Relaxed structures from a DFT study of the reaction Ga(CH3)3(g) → Ga(CH3)2* + CH3* (dissociative adsorption; Ga(CH3)2 goes to the N atom and CH3 to the Ga atom) at two bonded surface atoms (bare Ga and bare N) on clean GaN(10-10), with one In atom in the nearest like top site that isn't bonded to the site

They can include metastable forms and reference structures, such as a clean host or a free molecule. Learned potentials proposed many of the starting structures, and made any amorphous part.

A slab (Ga47H16InN48), relaxed in r2SCAN+rVV10 with the first 48 atoms held:
112
Lattice="12.7076 0 0 0 10.3482 0 0 0 25" pbc="T T F"
H 0 4.658 6
H 3.177 4.658 6
H 6.354 4.658 6
H 9.531 4.658 6
H 0 9.832 6
H 3.177 9.832 6
H 6.354 9.832 6
H 9.531 9.832 6
H 0 2.281 6.529
H 3.177 2.281 6.529
H 6.354 2.281 6.529
H 9.531 2.281 6.529
H 0 7.455 6.529
H 3.177 7.455 6.529
H 6.354 7.455 6.529
H 9.531 7.455 6.529
Ga 0 0 7.483
Ga 3.177 0 7.483
Ga 6.354 0 7.483
Ga 9.531 0 7.483
N 0 1.949 7.483
N 3.177 1.949 7.483
N 6.354 1.949 7.483
N 9.531 1.949 7.483
Ga 0 5.174 7.483
Ga 3.177 5.174 7.483
Ga 6.354 5.174 7.483
Ga 9.531 5.174 7.483
N 0 7.123 7.483
N 3.177 7.123 7.483
N 6.354 7.123 7.483
N 9.531 7.123 7.483
Ga 1.589 2.587 8.4
Ga 4.765 2.587 8.4
Ga 7.942 2.587 8.4
Ga 11.119 2.587 8.4
N 1.589 4.536 8.4
N 4.765 4.536 8.4
N 7.942 4.536 8.4
N 11.119 4.536 8.4
Ga 1.589 7.761 8.4
Ga 4.765 7.761 8.4
Ga 7.942 7.761 8.4
Ga 11.119 7.761 8.4
N 1.589 9.71 8.4
N 4.765 9.71 8.4
N 7.942 9.71 8.4
N 11.119 9.71 8.4
N 1.589 1.927 10.227
N 4.764 1.927 10.218
N 7.942 1.921 10.215
N 11.12 1.927 10.218
Ga 1.588 5.131 10.249
Ga 4.762 5.129 10.25
Ga 7.942 5.133 10.245
Ga 11.123 5.129 10.249
N 1.589 7.095 10.219
N 4.766 7.094 10.219
N 7.942 7.098 10.22
N 11.118 7.094 10.219
Ga 1.589 10.311 10.244
Ga 4.767 10.312 10.243
Ga 7.942 10.305 10.246
Ga 11.118 10.312 10.243
Ga 0.002 2.585 11.125
Ga 3.175 2.585 11.125
Ga 6.357 2.583 11.1
Ga 9.528 2.583 11.1
Ga -0.001 7.761 11.101
Ga 3.178 7.761 11.101
Ga 6.353 7.761 11.104
Ga 9.532 7.761 11.104
N 0.006 4.523 11.181
N 3.171 4.523 11.181
N 6.354 4.52 11.163
N 9.53 4.52 11.163
N 3.179 9.693 11.153
N 6.353 9.696 11.164
N 9.532 9.696 11.164
N 12.706 9.693 11.153
N 3.264 1.872 12.976
N 6.379 1.9 12.988
N 9.506 1.9 12.988
N 12.621 1.872 12.976
N 3.183 7.104 12.989
N 6.357 7.077 12.992
N 9.527 7.076 12.992
N 12.701 7.103 12.989
Ga 6.356 5.135 13.085
Ga 9.528 5.135 13.084
Ga 3.181 5.158 13.097
Ga 12.704 5.158 13.098
Ga 3.2 10.29 13.069
Ga 6.358 10.304 13.09
Ga 9.526 10.304 13.09
Ga 12.685 10.29 13.069
Ga 4.807 2.728 13.622
Ga 7.942 2.734 13.636
Ga 11.077 2.728 13.622
Ga 1.588 7.905 13.649
Ga 4.776 7.899 13.638
Ga 7.942 7.896 13.635
Ga 11.109 7.899 13.638
N 4.768 4.517 13.894
N 7.942 4.523 13.899
N 11.117 4.517 13.893
N 1.588 9.713 13.882
N 4.776 9.685 13.906
N 7.942 9.684 13.898
N 11.109 9.685 13.906
In 1.589 2.69 13.953
N 1.588 4.72 14.012

A slab (C3Ga48H25InN48), relaxed in r2SCAN+rVV10 with the first 48 atoms held:
125
Lattice="12.7076 0 0 0 10.3482 0 0 0 25" pbc="T T F"
H 0 4.658 6
H 3.177 4.658 6
H 6.354 4.658 6
H 9.531 4.658 6
H 0 9.832 6
H 3.177 9.832 6
H 6.354 9.832 6
H 9.531 9.832 6
H 0 2.281 6.529
H 3.177 2.281 6.529
H 6.354 2.281 6.529
H 9.531 2.281 6.529
H 0 7.455 6.529
H 3.177 7.455 6.529
H 6.354 7.455 6.529
H 9.531 7.455 6.529
Ga 0 0 7.483
Ga 3.177 0 7.483
Ga 6.354 0 7.483
Ga 9.531 0 7.483
N 0 1.949 7.483
N 3.177 1.949 7.483
N 6.354 1.949 7.483
N 9.531 1.949 7.483
Ga 0 5.174 7.483
Ga 3.177 5.174 7.483
Ga 6.354 5.174 7.483
Ga 9.531 5.174 7.483
N 0 7.123 7.483
N 3.177 7.123 7.483
N 6.354 7.123 7.483
N 9.531 7.123 7.483
Ga 1.589 2.587 8.4
Ga 4.765 2.587 8.4
Ga 7.942 2.587 8.4
Ga 11.119 2.587 8.4
N 1.589 4.536 8.4
N 4.765 4.536 8.4
N 7.942 4.536 8.4
N 11.119 4.536 8.4
Ga 1.589 7.761 8.4
Ga 4.765 7.761 8.4
Ga 7.942 7.761 8.4
Ga 11.119 7.761 8.4
N 1.589 9.71 8.4
N 4.765 9.71 8.4
N 7.942 9.71 8.4
N 11.119 9.71 8.4
N 1.585 1.926 10.224
N 4.764 1.927 10.218
N 7.947 1.92 10.212
N 11.125 1.93 10.225
Ga 1.588 5.134 10.247
Ga 4.761 5.134 10.24
Ga 7.941 5.136 10.245
Ga 11.123 5.129 10.246
N 1.593 7.097 10.222
N 4.766 7.093 10.217
N 7.935 7.099 10.225
N 11.117 7.095 10.217
Ga 1.588 10.31 10.244
Ga 4.767 10.31 10.242
Ga 7.943 10.302 10.246
Ga 11.119 10.315 10.244
Ga 0.009 2.583 11.141
Ga 3.165 2.576 11.122
Ga 6.364 2.577 11.089
Ga 9.531 2.583 11.105
Ga -0.001 7.766 11.098
Ga 3.187 7.764 11.111
Ga 6.342 7.76 11.119
Ga 9.53 7.763 11.102
N 3.179 9.694 11.149
N 0.005 4.522 11.171
N 3.181 4.518 11.178
N 6.343 4.517 11.169
N 9.529 4.52 11.157
N 6.353 9.694 11.161
N 9.532 9.698 11.165
N 12.706 9.698 11.155
N 3.237 1.87 12.966
N 6.398 1.891 12.973
N 9.507 1.903 12.997
N 12.642 1.879 13.002
N 3.201 7.107 12.989
N 6.336 7.078 13.008
N 9.528 7.078 12.988
N 12.694 7.107 12.979
Ga 6.365 5.141 13.063
Ga 9.534 5.138 13.073
Ga 3.16 5.165 13.06
Ga 12.704 5.162 13.078
Ga 3.196 10.281 13.066
Ga 6.357 10.288 13.085
Ga 9.526 10.305 13.093
Ga 12.691 10.293 13.078
Ga 4.807 2.651 13.577
Ga 11.085 2.727 13.629
Ga 1.588 7.889 13.642
Ga 7.939 7.886 13.634
Ga 11.108 7.904 13.636
Ga 7.946 2.737 13.654
Ga 4.767 7.895 13.749
N 4.762 4.469 13.91
N 7.943 4.534 13.879
N 11.119 4.519 13.884
N 1.59 9.697 13.881
N 4.774 9.704 13.911
N 7.942 9.675 13.893
N 11.109 9.689 13.908
In 1.6 2.699 14.033
N 1.585 4.737 13.978
H 3.696 6.8 15.691
H 5.512 6.869 15.708
H 3.141 2.383 15.925
Ga 4.725 4.477 15.981
H 6.414 2.497 16.129
C 4.61 6.462 16.196
H 2.18 3.875 16.316
H 7.27 4.029 16.389
C 3.118 3.342 16.483
C 6.344 3.493 16.594
H 4.594 6.896 17.198
H 3.156 3.03 17.531
H 6.272 3.306 17.67

A slab (C3Ga48H25InN48), relaxed in r2SCAN+rVV10 with the first 48 atoms held:
125
Lattice="12.7076 0 0 0 10.3482 0 0 0 25" pbc="T T F"
H 0 4.658 6
H 3.177 4.658 6
H 6.354 4.658 6
H 9.531 4.658 6
H 0 9.832 6
H 3.177 9.832 6
H 6.354 9.832 6
H 9.531 9.832 6
H 0 2.281 6.529
H 3.177 2.281 6.529
H 6.354 2.281 6.529
H 9.531 2.281 6.529
H 0 7.455 6.529
H 3.177 7.455 6.529
H 6.354 7.455 6.529
H 9.531 7.455 6.529
Ga 0 0 7.483
Ga 3.177 0 7.483
Ga 6.354 0 7.483
Ga 9.531 0 7.483
N 0 1.949 7.483
N 3.177 1.949 7.483
N 6.354 1.949 7.483
N 9.531 1.949 7.483
Ga 0 5.174 7.483
Ga 3.177 5.174 7.483
Ga 6.354 5.174 7.483
Ga 9.531 5.174 7.483
N 0 7.123 7.483
N 3.177 7.123 7.483
N 6.354 7.123 7.483
N 9.531 7.123 7.483
Ga 1.589 2.587 8.4
Ga 4.765 2.587 8.4
Ga 7.942 2.587 8.4
Ga 11.119 2.587 8.4
N 1.589 4.536 8.4
N 4.765 4.536 8.4
N 7.942 4.536 8.4
N 11.119 4.536 8.4
Ga 1.589 7.761 8.4
Ga 4.765 7.761 8.4
Ga 7.942 7.761 8.4
Ga 11.119 7.761 8.4
N 1.589 9.71 8.4
N 4.765 9.71 8.4
N 7.942 9.71 8.4
N 11.119 9.71 8.4
N 1.585 1.926 10.224
N 4.764 1.928 10.218
N 7.947 1.92 10.212
N 11.125 1.93 10.225
Ga 1.588 5.134 10.247
Ga 4.761 5.134 10.24
Ga 7.941 5.136 10.246
Ga 11.123 5.13 10.246
N 1.592 7.097 10.221
N 4.767 7.094 10.217
N 7.935 7.099 10.225
N 11.117 7.095 10.217
Ga 1.587 10.31 10.244
Ga 4.766 10.311 10.242
Ga 7.943 10.303 10.246
Ga 11.118 10.315 10.244
Ga 0.009 2.584 11.142
Ga 3.165 2.577 11.121
Ga 6.363 2.578 11.089
Ga 9.531 2.584 11.105
Ga 3.185 7.764 11.11
Ga 6.343 7.761 11.119
Ga 9.53 7.763 11.103
Ga 12.706 7.766 11.099
N 3.178 9.694 11.149
N 0.006 4.522 11.171
N 3.181 4.519 11.178
N 6.343 4.517 11.17
N 9.529 4.52 11.157
N 6.353 9.695 11.161
N 9.532 9.699 11.165
N 12.706 9.698 11.156
N 3.236 1.872 12.964
N 6.398 1.893 12.974
N 9.507 1.904 12.997
N 12.642 1.879 13.002
N 3.199 7.107 12.988
N 6.337 7.079 13.009
N 9.527 7.079 12.989
N 12.694 7.108 12.98
Ga 6.365 5.142 13.065
Ga 9.534 5.139 13.074
Ga 3.159 5.165 13.061
Ga 12.705 5.162 13.079
Ga 3.195 10.284 13.064
Ga 6.358 10.29 13.085
Ga 9.526 10.305 13.094
Ga 12.69 10.294 13.078
Ga 4.806 2.653 13.574
Ga 11.086 2.728 13.629
Ga 1.589 7.892 13.643
Ga 7.939 7.888 13.637
Ga 11.108 7.904 13.636
Ga 7.947 2.738 13.653
Ga 4.765 7.898 13.737
N 4.762 4.471 13.909
N 7.943 4.534 13.879
N 11.119 4.52 13.884
N 1.59 9.7 13.881
N 4.773 9.705 13.91
N 7.942 9.676 13.894
N 11.109 9.689 13.908
In 1.6 2.695 14.036
N 1.585 4.734 13.979
H 5.324 6.91 15.725
H 3.522 6.749 15.798
H 3.186 2.297 15.87
Ga 4.696 4.464 15.98
H 6.46 2.557 16.141
C 4.471 6.43 16.241
H 2.179 3.76 16.281
C 3.131 3.246 16.44
H 7.251 4.117 16.42
C 6.344 3.546 16.612
H 4.499 6.822 17.259
H 3.166 2.918 17.484
H 6.266 3.35 17.685

A slab (C3Ga48H25InN48), relaxed in r2SCAN+rVV10 with the first 48 atoms held:
125
Lattice="12.7076 0 0 0 10.3482 0 0 0 25" pbc="T T F"
H 0 4.658 6
H 3.177 4.658 6
H 6.354 4.658 6
H 9.531 4.658 6
H 0 9.832 6
H 3.177 9.832 6
H 6.354 9.832 6
H 9.531 9.832 6
H 0 2.281 6.529
H 3.177 2.281 6.529
H 6.354 2.281 6.529
H 9.531 2.281 6.529
H 0 7.455 6.529
H 3.177 7.455 6.529
H 6.354 7.455 6.529
H 9.531 7.455 6.529
Ga 0 0 7.483
Ga 3.177 0 7.483
Ga 6.354 0 7.483
Ga 9.531 0 7.483
N 0 1.949 7.483
N 3.177 1.949 7.483
N 6.354 1.949 7.483
N 9.531 1.949 7.483
Ga 0 5.174 7.483
Ga 3.177 5.174 7.483
Ga 6.354 5.174 7.483
Ga 9.531 5.174 7.483
N 0 7.123 7.483
N 3.177 7.123 7.483
N 6.354 7.123 7.483
N 9.531 7.123 7.483
Ga 1.589 2.587 8.4
Ga 4.765 2.587 8.4
Ga 7.942 2.587 8.4
Ga 11.119 2.587 8.4
N 1.589 4.536 8.4
N 4.765 4.536 8.4
N 7.942 4.536 8.4
N 11.119 4.536 8.4
Ga 1.589 7.761 8.4
Ga 4.765 7.761 8.4
Ga 7.942 7.761 8.4
Ga 11.119 7.761 8.4
N 1.589 9.71 8.4
N 4.765 9.71 8.4
N 7.942 9.71 8.4
N 11.119 9.71 8.4
N 1.588 1.927 10.227
N 4.765 1.928 10.217
N 7.941 1.922 10.217
N 11.124 1.927 10.219
Ga 1.587 5.134 10.246
Ga 4.762 5.137 10.239
Ga 7.943 5.135 10.244
Ga 11.124 5.131 10.247
N 1.589 7.096 10.216
N 4.768 7.097 10.217
N 7.935 7.099 10.226
N 11.119 7.095 10.222
Ga 1.587 10.311 10.244
Ga 4.767 10.312 10.242
Ga 7.943 10.303 10.247
Ga 11.119 10.31 10.244
Ga 0.006 2.585 11.133
Ga 3.173 2.576 11.125
Ga 6.354 2.578 11.1
Ga 9.532 2.583 11.099
Ga 0.003 7.76 11.109
Ga 3.179 7.769 11.101
Ga 6.344 7.766 11.12
Ga 9.529 7.759 11.109
N 3.179 9.701 11.15
N 0.007 4.523 11.176
N 3.181 4.516 11.173
N 6.344 4.517 11.163
N 9.532 4.52 11.158
N -0.001 9.692 11.153
N 6.352 9.7 11.165
N 9.531 9.694 11.162
N 3.266 1.88 12.977
N 6.369 1.902 12.997
N 9.512 1.893 12.984
N 12.629 1.869 12.984
Ga 3.153 5.172 13.046
N 0 7.104 12.999
N 3.181 7.108 12.955
N 6.343 7.083 13.012
N 9.524 7.076 12.998
Ga 9.537 5.135 13.079
Ga 0 5.155 13.092
Ga 6.383 5.151 13.05
Ga 3.206 10.286 13.069
Ga 6.348 10.291 13.094
Ga 9.528 10.297 13.089
Ga 12.688 10.285 13.071
Ga 4.801 2.708 13.639
Ga 7.949 2.721 13.627
Ga 11.082 2.722 13.624
Ga 11.111 7.893 13.644
Ga 1.601 7.9 13.678
Ga 4.749 7.872 13.717
Ga 7.938 7.893 13.655
N 4.773 4.542 13.906
N 7.945 4.508 13.863
N 11.121 4.513 13.888
N 1.592 9.716 13.879
N 4.773 9.678 13.911
N 7.941 9.685 13.894
N 11.11 9.68 13.904
In 1.594 2.668 13.995
N 1.593 4.7 13.981
H 2.525 6.515 15.637
H 3.872 7.69 15.825
Ga 4.672 5.028 15.909
H 4.094 2.445 16.104
H 6.947 6.249 16.12
C 3.51 6.682 16.09
H 2.649 3.475 16.323
C 3.719 3.379 16.559
H 7.167 4.575 16.592
C 6.471 5.411 16.642
H 3.361 6.763 17.174
H 3.792 3.214 17.638
H 6.357 5.709 17.689
